Relaxed structures: amorphous As28Ge28Te23Se21

A learned potential made each cell by melting and quenching, and DFT then relaxed it at 0 K.

A cell of the glass, with its volume free (28 As, 28 Ge, 21 Se and 23 Te atoms), relaxed in r2SCAN+rVV10:
100
Lattice="14.4576 0 0 0 14.4576 0 0 0 14.4576" pbc="T T T"
Ge 7.354 3.401 0.171
Ge 12.331 13.578 0.495
Se 11.773 1.411 0.937
Ge 0.104 7.274 0.979
As 5.061 3.34 1.097
As 5.576 10.571 1.148
As 0.151 12.997 1.116
As 4.541 0.122 1.158
As 4.488 5.741 1.174
Te 13.295 9.545 1.291
Ge 9.482 6.425 1.534
Se 9.058 4.093 1.7
As 7.944 10.1 1.758
Te 8.495 0.293 2.001
As 7.477 7.696 2.216
Te 11.027 12.017 2.171
Ge 5.129 12.59 2.498
As 4.36 9.072 2.7
Se 2.411 10.415 2.997
As 6.158 0.239 3.11
Ge 12.75 1.356 3.084
Se 11.186 6.384 3.192
As 14.422 13.982 3.325
Te 2.565 1.832 3.35
Te 0.629 6.824 3.536
Ge 4.829 3.11 3.641
Se 13.424 3.57 3.605
Ge 13.486 8.833 3.84
As 11.028 8.669 3.973
As 3.209 12.422 4.028
Te 7.942 10.744 4.286
As 12.459 12.74 4.255
Se 4.172 5.3 4.465
As 11.21 0.422 4.706
Ge 5.615 9.662 4.793
As 6.45 5.743 5.048
Te 9.757 3.559 5.416
Se 14.273 10.127 5.699
Ge 1.905 2.052 5.853
Ge 5.666 2.31 5.95
Ge 13.205 3.607 6.015
Te 4.395 11.49 6.157
Se 10.62 8.738 6.342
As 6.068 7.815 6.374
Se 7.415 0.861 6.48
Ge 12.738 1.196 6.467
Se 0.479 0.243 6.608
Te 1.09 4.368 6.806
Te 11.475 5.297 6.823
Se 10.24 12.776 6.918
Se 3.776 7.486 6.979
Se 3.795 1.343 7.125
Ge 12.821 9.063 7.299
Te 6.246 4.45 7.383
Ge 8.563 2.784 7.655
Ge 11.596 14.267 8.228
Te 13.949 7.03 8.321
As 9.684 11.211 8.61
As 6.355 9.846 8.859
Ge 4.322 8.404 9.096
Ge 12.029 10.655 9.127
Se 13.398 12.716 9.122
Ge 1.696 2.304 9.29
Te 3.739 13.108 9.447
Se 9.135 6.618 9.878
Te 9.895 0.588 9.983
Te 2.108 9.275 10.038
Ge 12.39 4.491 10.283
Se 2.646 4.401 10.391
Ge 7.273 8.07 10.355
Se 5.281 6.782 10.61
As 9.043 12.639 10.552
Ge 3.156 0.772 10.853
Te 6.74 2.507 10.931
As 6.128 11.231 10.941
Se 13.983 2.395 10.971
Ge 3.656 11.071 11.139
As 11.892 9.924 11.483
Ge 13.926 12.911 11.621
Se 10.652 3.604 11.837
Ge 0.817 4.212 11.806
Ge 9.247 5.469 12.021
Se 13.768 6.088 11.971
Se 14.067 10.594 12.208
Te 7.835 9.649 12.334
Ge 1.682 13.927 12.334
As 10.5 11.799 12.421
As 4.801 1.738 12.534
As 6.927 4.699 12.546
As 11.852 13.824 12.558
Te 2.837 11.878 13.442
As 3.268 5.854 13.483
As 5.994 14.283 13.604
Te 10.461 7.206 13.666
As 8.068 1.12 14.02
Te 2.182 8.133 14.1
Te 0.937 0.765 14.434
Te 1.461 4.088 14.351
Ge 13.291 5.316 14.37
Te 6.343 7.144 14.387

A cell of the glass, with its volume free (28 As, 28 Ge, 21 Se and 23 Te atoms), relaxed in r2SCAN+rVV10:
100
Lattice="14.2999 0 0 0 14.2999 0 0 0 14.2999" pbc="T T T"
As 9.229 13.915 0.21
Te 7.312 9.032 0.418
As 9.575 2.064 0.467
Ge 13.966 11.971 0.684
Te 0.314 0.208 0.945
Se 1.529 10.519 0.937
As 1.152 3.215 0.959
Te 0.728 5.819 1.035
Ge 2.821 13.767 0.984
As 4.519 1.311 1.058
Ge 7.883 6.599 1.092
As 6.504 3.782 1.25
Ge 11.874 1.7 1.438
Te 10.336 10.314 1.852
Se 10.07 6.571 2.004
Te 7.433 13.434 2.024
As 3.238 3.069 2.342
As 8.313 2.618 2.475
As 6.038 5.896 2.544
Ge 12.36 11.771 2.557
Se 3.309 12.572 3.016
Ge 9.841 4.443 3.069
Se 12.038 3.542 3.154
Te 11.214 13.99 3.299
Te 13.02 7.841 3.385
Te 6.502 9.838 3.447
Ge 8.557 11.5 3.357
As 2.161 1.545 4.032
Te 2.599 8.513 4.076
As 4.189 0.128 4.33
Ge 13.351 10.315 4.314
As 0.805 6.724 4.57
Ge 6.975 5.476 4.787
Ge 12.99 1.637 5.121
As 1.391 10.554 5.139
Se 9.245 4.966 5.314
Se 7.833 0.229 5.514
As 5.613 3.51 5.49
Se 5.571 11.091 5.501
Ge 8.841 12.324 5.758
Se 3.684 4.909 5.89
Ge 11.937 7.364 6.034
Ge 2.251 2.978 6.103
As 8.376 8.742 6.206
Te 11.628 10.082 6.266
Se 3.259 13.459 6.366
Te 13.823 13.458 6.386
Te 6.216 7.245 6.542
Ge 11.163 13.027 6.679
Te 14.175 3.501 6.882
As 0.082 7.229 6.874
Te 10.955 1.495 7.048
As 7.345 10.816 7.121
As 0.523 9.634 7.245
Ge 6.952 0.844 7.663
Te 6.927 3.434 7.795
Ge 4.581 0.172 8.072
Te 2.891 9.295 8.44
Te 3.32 2.446 8.58
Te 9.461 8.585 8.612
As 12.813 0.384 8.663
Se 11.554 12.678 9.083
Se 8.239 13.944 9.266
Te 1.592 12.703 9.37
Ge 8.404 6.306 9.573
Se 12.207 4.783 9.74
Se 1.874 5.668 9.898
Se 13.421 8.508 10.014
As 4.139 12.92 9.976
Ge 1.671 1.021 10.193
Ge 1.465 8.007 10.177
As 5.924 6.634 10.288
Se 8.861 3.412 10.607
Ge 14.265 4.804 11.004
Ge 8.86 1.057 11.127
As 5.639 8.841 11.219
Ge 11.128 3.512 11.41
Te 11.493 0.917 11.494
Se 5.537 3.063 11.538
As 3.201 0.027 11.824
As 0.334 2.457 11.79
Te 9.604 7.202 11.811
As 6.684 12.457 11.905
Ge 7.903 9.1 12.1
Se 8.798 11.328 12.067
Ge 13.779 9.297 12.241
Ge 5.983 5.336 12.361
Se 1.791 8.71 12.425
Te 13.014 11.734 12.556
As 7.4 0.302 12.967
Ge 4.051 2.001 13.017
As 2.164 3.6 13.037
Ge 13.508 5.848 13.235
As 2.674 12.04 13.529
Se 11.669 4.336 13.607
As 7.961 4.837 13.734
Ge 4.677 8.559 13.665
Se 4.276 6.114 13.788
Se 12.57 8.005 13.784
Te 5.306 11.918 14.169

A cell of the glass, with its volume free (28 As, 28 Ge, 21 Se and 23 Te atoms), relaxed in r2SCAN+rVV10:
100
Lattice="14.2189 0 0 0 14.2189 0 0 0 14.2189" pbc="T T T"
Te 9.141 6.674 0.125
Ge 9.753 0.307 0.711
Se 1.253 3.954 0.778
Te 11.25 3.377 0.892
Te 8.612 12.039 0.916
Te 12.393 13.562 1.228
Se 7.627 3.348 1.707
Se 4.718 11.145 1.791
As 3.894 13.371 1.795
Te 6.252 0.283 2.131
As 5.306 2.747 2.307
Ge 9.962 9.55 2.259
Te 0.724 10.496 2.581
Se 2.41 1.561 3.046
As 2.668 8.763 3.008
Te 5.094 6.229 3.149
Se 1.305 6.753 3.156
Te 13.66 3.67 3.293
Se 7.932 8.455 3.299
Te 11.927 7.862 3.404
Te 10.285 0.81 3.495
Te 9.091 5.271 4.207
As 3.661 14.032 4.194
Ge 2.913 5.527 4.439
Te 9.888 11.551 4.386
Ge 13.433 9.706 4.555
Ge 1.713 3.216 4.653
Se 5.903 2.839 4.802
Ge 9.941 2.854 5.006
As 5.442 11.249 4.987
Ge 6.378 5.114 5.1
Ge 8.58 9.424 5.353
As 1.856 12.807 5.407
Ge 2.725 9.06 5.504
Ge 11.053 6.635 5.612
As 13.349 1.166 5.658
As 12.278 3.36 5.672
As 12.136 11.489 5.711
Te 6.828 13.325 5.807
Ge 13.315 5.625 6.352
Se 0.478 8.891 6.372
As 3.248 6.833 6.548
As 3.473 11.224 6.518
As 6.549 9.753 6.64
Se 8.51 1.914 6.712
As 1.038 2.206 6.889
As 9.817 8.205 7.074
As 5.569 6.286 7.186
As 2.451 0.168 7.262
Ge 11.194 10.196 7.626
Te 12.025 0.113 7.688
As 7.109 11.768 7.935
Se 9.444 5.159 8.113
As 4.551 4.23 8.189
Ge 9.357 2.847 8.68
Se 13.204 6.058 8.742
As 0.977 12.993 8.709
Te 9.518 11.692 8.959
Se 11.668 2.237 9.051
Se 13.01 10.126 9.154
Te 2.497 5.543 9.313
Ge 11.064 5.917 9.715
Te 2.518 9.439 9.913
Ge 2.811 12.033 10.09
Te 2.955 1.935 10.24
Se 7.582 2.266 10.244
Ge 6.038 4.169 10.184
Te 5.245 13.202 10.171
Se 6.275 9.701 10.293
As 5.345 7.526 10.461
Se 10.144 7.924 10.573
As 7.405 6.118 10.709
Ge 0.362 0.116 10.815
Ge 12.159 9.06 11.165
As 0.886 3.064 11.439
As 12.435 13.085 11.352
Se 11.19 4.3 11.463
As 14.019 7.505 11.686
As 2.322 5.114 11.934
Ge 4.384 3.784 12.013
Ge 4.091 0.399 12.091
Ge 7.933 9.982 12.114
Se 11.273 0.763 12.228
Ge 1.217 9.563 12.231
Te 2.048 12.876 12.547
Te 7.09 12.537 12.778
Ge 4.801 7.618 12.865
Ge 7.462 5.151 13.002
Te 10.935 10.431 13.116
Ge 11.291 5.473 13.536
As 13.111 11.9 13.454
As 7.629 2.69 13.57
Ge 4.667 10.849 13.566
As 1.068 2.013 13.715
Ge 5.052 2.141 13.762
Se 2.821 8.494 13.846
Ge 12.793 1.572 13.924
Se 5.249 5.518 13.931
Se 6.412 9.019 13.988
Te 13.29 7.041 14.115

A cell of the glass, with its volume free (28 As, 28 Ge, 21 Se and 23 Te atoms), relaxed in r2SCAN+rVV10:
100
Lattice="14.211 0 0 0 14.211 0 0 0 14.211" pbc="T T T"
As 1.51 12.979 0.097
Se 8.809 1.161 0.25
Ge 4.875 1.627 0.242
As 5.318 6.014 0.177
As 7.511 4.927 0.334
Se 0.86 2.309 0.469
Te 7.669 9.01 0.531
As 4.234 10.096 0.811
Ge 9.978 10.175 0.909
Se 1.989 9.372 1.244
Ge 7.098 2.477 1.349
Te 3.93 4.179 1.413
Te 14.163 5.598 1.408
As 10.938 6.535 1.601
Ge 8.536 6.831 1.61
Te 12.832 12.342 1.795
As 11.711 8.849 2.041
Te 11.564 2.564 2.226
Te 10.088 12.412 2.263
Te 3.331 14.071 2.314
Ge 4.309 11.712 2.706
Te 6.836 12.045 3.331
Ge 13.247 4.155 3.386
Ge 2.623 8.753 3.441
Te 4.622 7.093 3.477
As 8.212 2.723 3.605
As 8.476 6.692 4.062
Se 0.704 7.546 4.078
As 6.921 4.736 4.237
Te 0.95 2.598 4.258
As 4.117 2.224 4.624
Se 3.298 10.678 4.628
Se 0.45 12.687 4.822
Ge 6.576 8.021 4.919
As 12.252 5.63 5.138
Te 13.026 10.762 5.107
Te 6.582 1.401 5.184
Ge 6.938 10.429 5.35
Se 10.794 3.722 5.574
As 13.47 0.35 5.833
Te 9.549 10.135 5.88
Te 9.734 13.962 5.922
As 3.804 4.366 6.01
Te 3.644 0.111 6.204
Ge 1.421 3.884 6.519
Ge 0.811 7.693 6.463
Ge 7.295 4.723 6.692
As 13.861 5.569 7.03
As 6.785 7.13 7.23
Te 3.272 7.451 7.231
Ge 1.272 0.451 7.262
As 13.882 9.757 7.392
As 1.788 11.117 7.399
Te 5.852 11.526 7.419
Ge 11.875 13.584 7.549
As 9.529 4.027 7.591
Ge 8.984 8.228 7.682
Ge 9.347 1.564 7.78
Se 11.098 7.119 7.935
Te 5.254 3.805 8.098
Ge 9.187 11.736 8.24
Se 1.042 2.481 8.454
Se 11.597 11.669 8.923
Se 1.021 12.902 8.875
Se 7.324 1.022 8.972
Se 11.35 1.234 9.016
Ge 6.007 9.419 9.147
Te 2.762 9.48 9.28
Se 8.628 9.511 9.644
As 1.119 5.471 10.086
Ge 11.697 6.715 10.292
Se 4.175 13.702 10.287
Te 12.924 4.357 10.513
Se 13.548 8.285 10.594
Se 6.576 6.225 10.843
As 8.37 14.012 10.759
Te 2.962 3.756 10.991
Ge 3.478 11.494 11.123
As 0.018 0.293 11.419
Se 9.53 3.494 11.378
Se 5.908 10.715 11.362
Ge 6.147 13.15 11.477
As 9.942 7.381 11.984
Ge 4.61 5.581 12.053
As 0.73 6.826 12.089
Te 3.202 7.839 12.128
As 0.293 12.129 12.119
Ge 8.393 5.422 12.212
Ge 8.106 1.759 12.266
Se 5.883 2.573 12.263
Te 11.951 0.666 12.748
As 10.974 10.428 12.875
As 1.928 0.848 13.046
Ge 12.446 12.335 13.421
As 11.756 6.632 13.476
Ge 3.619 11.981 13.56
As 12.724 8.951 13.924
Se 5.744 13.224 13.872
Ge 1.81 4.498 13.956
Ge 12.71 3.356 14.119

A cell of the glass, with its volume free (28 As, 28 Ge, 21 Se and 23 Te atoms), relaxed in r2SCAN+rVV10:
100
Lattice="14.3975 0 0 0 14.3975 0 0 0 14.3975" pbc="T T T"
As 5.643 5.703 0.032
As 4.213 1.896 0.123
Te 0.449 10.045 0.172
As 2.27 13.193 0.301
As 3.606 4.301 0.433
Se 14.329 6.049 0.406
Se 11.08 10.819 0.42
Ge 12.723 1.908 0.684
Te 9.669 7.37 0.83
Ge 12.563 8.433 0.765
Se 11.331 3.815 1.127
As 6.014 13.173 1.103
As 2.139 1.15 1.181
As 9.668 2.054 1.325
Ge 11.353 13.016 1.259
Se 3.438 7.758 1.404
As 6.091 1.263 1.598
As 13.632 13.275 2.144
Te 6.683 4.691 2.23
Te 3.226 12.162 2.57
Ge 0.257 6.12 2.811
Ge 8.333 6.662 2.801
As 13.159 1.149 2.992
As 9.738 13.466 3.061
Ge 2.919 0.248 3.356
As 10.666 1.293 3.475
Ge 2.361 7.265 3.502
Te 12.924 8.064 3.484
As 8.173 10.509 3.837
Te 5.124 1.378 3.988
Ge 0.934 9.434 4.006
Se 13.233 11.785 4.007
Te 6.751 8.304 4.088
Te 14.177 4.012 4.337
Te 3.861 5.282 4.425
Se 9.736 5.522 4.394
Te 6.335 12.114 4.832
Ge 11.013 12.41 4.861
Te 1.426 0.6 5.45
Ge 0.891 12.395 5.628
As 9.826 10.436 5.781
Te 7.746 2.799 5.888
As 8.06 5.42 6.087
Se 0.156 5.573 6.336
Se 0.234 9.146 6.392
As 5.36 10.22 6.389
Se 11.524 14.059 6.483
Ge 2.548 5.543 6.639
Se 3.472 11.383 7.317
As 8.842 12.062 7.387
Ge 13.534 13.078 7.383
Se 5.058 0.317 7.632
Ge 2.173 9.37 7.668
Se 3.54 7.433 7.828
Ge 9.715 5.261 7.904
Ge 6.365 2.283 8.022
Te 10.894 2.931 8.108
Se 2.989 3.722 8.156
Ge 7.026 10.608 8.187
As 11.401 7.004 8.271
Se 7.562 8.293 8.544
As 5.24 4.377 8.818
Te 14.205 0.714 8.887
Te 12.825 11.143 9.021
Ge 10.272 11.017 9.09
Ge 9.822 8.608 9.257
Se 7.801 1.262 9.838
Se 8.2 5.124 9.781
Se 1.389 9.661 9.921
Ge 4.918 13.843 9.89
Te 14.004 4.235 10.034
As 0.935 7.308 10.143
Ge 9.43 3.134 10.23
As 6.179 11.707 10.27
Ge 12.219 6.08 10.439
As 12.449 0.246 10.741
Te 2.607 13.135 10.69
Ge 4.04 10.402 10.921
Ge 5.134 3.454 11.144
As 5.938 1.072 11.482
Se 4.722 7.704 11.522
Se 13.423 7.857 11.495
As 10.097 11.27 11.562
Ge 12.823 2.551 11.667
Te 9.785 8.678 11.881
Ge 2.613 6.978 11.976
Ge 7.765 11.738 12.234
Te 2.792 4.175 12.282
Se 10.811 5.609 12.323
As 10.555 3.246 12.453
Ge 12.647 10.926 12.685
Te 13.784 13.39 12.68
Te 6.97 4.007 12.921
Se 14.37 2.545 13.5
As 4.264 10.701 13.451
As 4.467 13.167 13.515
Te 7.961 13.842 13.766
Te 6.723 9.981 13.852
As 10.958 0.509 14.116
Ge 1.614 7.711 14.219

A cell of the glass, with its volume free (28 As, 28 Ge, 21 Se and 23 Te atoms), relaxed in r2SCAN+rVV10:
100
Lattice="14.1811 0 0 0 14.1811 0 0 0 14.1811" pbc="T T T"
As 9.532 11.53 0.154
Te 3.924 13.299 0.44
As 0.268 8.263 0.491
Ge 6.498 12.911 0.63
Te 3.106 5.766 0.74
As 7.415 10.626 1.043
As 12.477 12.796 1
As 13.726 3.607 1.136
Ge 11.108 9.837 1.146
Ge 4.796 7.617 1.267
Se 4.03 9.879 1.282
As 12.038 5.418 1.404
Ge 6.762 4.93 1.644
As 10.117 13.474 1.611
Ge 0.837 10.422 1.689
As 12.198 1.846 1.87
As 13.875 0.15 2.373
Te 8.916 3.511 2.445
Se 9.797 8.24 2.371
Te 13.896 6.806 2.568
As 12.669 10.977 2.588
Se 6.339 7.109 2.916
Ge 4.122 14.15 2.892
Te 6.893 13.987 3.112
Se 2.911 2.005 3.211
Ge 7.45 11.308 3.43
As 10.818 4.908 3.559
As 4.655 3.643 3.742
Ge 3.833 10.313 3.663
Ge 12.088 2.842 4.122
Se 2.476 8.483 4.327
Te 2.646 12.548 4.315
Ge 10.203 9.035 4.63
Se 9.487 11.383 4.621
Te 13.135 13.576 4.774
Se 14.177 3.671 4.893
As 2.971 5.106 4.924
Se 5.893 10.228 4.87
As 11.004 0.892 5.239
Ge 12.66 8.342 5.152
Se 8.424 7.755 5.747
As 5.18 2.694 5.969
As 4.682 6.475 6.117
Ge 1.035 1.918 6.368
Te 9.333 3.624 6.364
Se 13.857 10.211 6.375
Se 6.337 4.754 6.491
Ge 1.66 8.954 6.57
As 3.01 3.499 6.809
Ge 9.689 6.126 6.867
Se 11.995 6.72 7.016
Te 7.63 14.177 7.146
As 11.741 0.984 7.64
Te 1.132 6.629 7.617
As 11.728 3.437 7.738
Se 3.286 10.166 7.826
Se 11.087 11.046 7.985
Te 7.053 10.746 8.18
Se 3.926 13.689 8.243
As 3.561 6.066 8.338
Te 0.526 13.137 8.364
Ge 9.585 0.487 8.806
Te 0.265 3.102 8.845
Ge 5.944 0.316 9.111
As 6.524 8.353 9.11
Ge 4.04 8.344 9.237
Ge 12.952 11.508 9.439
Te 9.144 6.05 9.496
Ge 11.374 7.772 9.52
Ge 9.256 11.038 9.534
As 3.201 2.589 9.78
Se 5.676 2.565 9.757
Ge 10.645 3.871 9.915
Ge 2.634 12.603 10.124
Se 14.077 9.559 10.211
Ge 13.97 0.871 10.329
Se 8.963 2.233 10.345
Se 12.928 6.32 10.795
As 9.424 13.11 10.76
As 7.003 13.385 11.121
As 5.63 5.532 11.359
Ge 6.832 9.103 11.426
Te 9.468 9.318 11.533
Te 2.267 0.795 11.618
Se 12.259 12.36 11.573
Te 3.272 4.373 11.828
Te 3.283 8.883 11.766
Te 5.332 11.293 11.807
As 11.58 4.785 12.029
Ge 7.489 4.047 12.323
Ge 13.431 10.422 12.397
Te 13.654 3.284 12.662
Ge 1.655 6.81 12.804
As 5.982 7.348 13.023
Ge 7.428 0.451 13.285
As 12.265 8.551 13.548
Se 1.031 11.429 13.589
Te 9.951 0.935 13.71
Te 8.274 6.238 13.846
Te 5.959 2.468 13.92
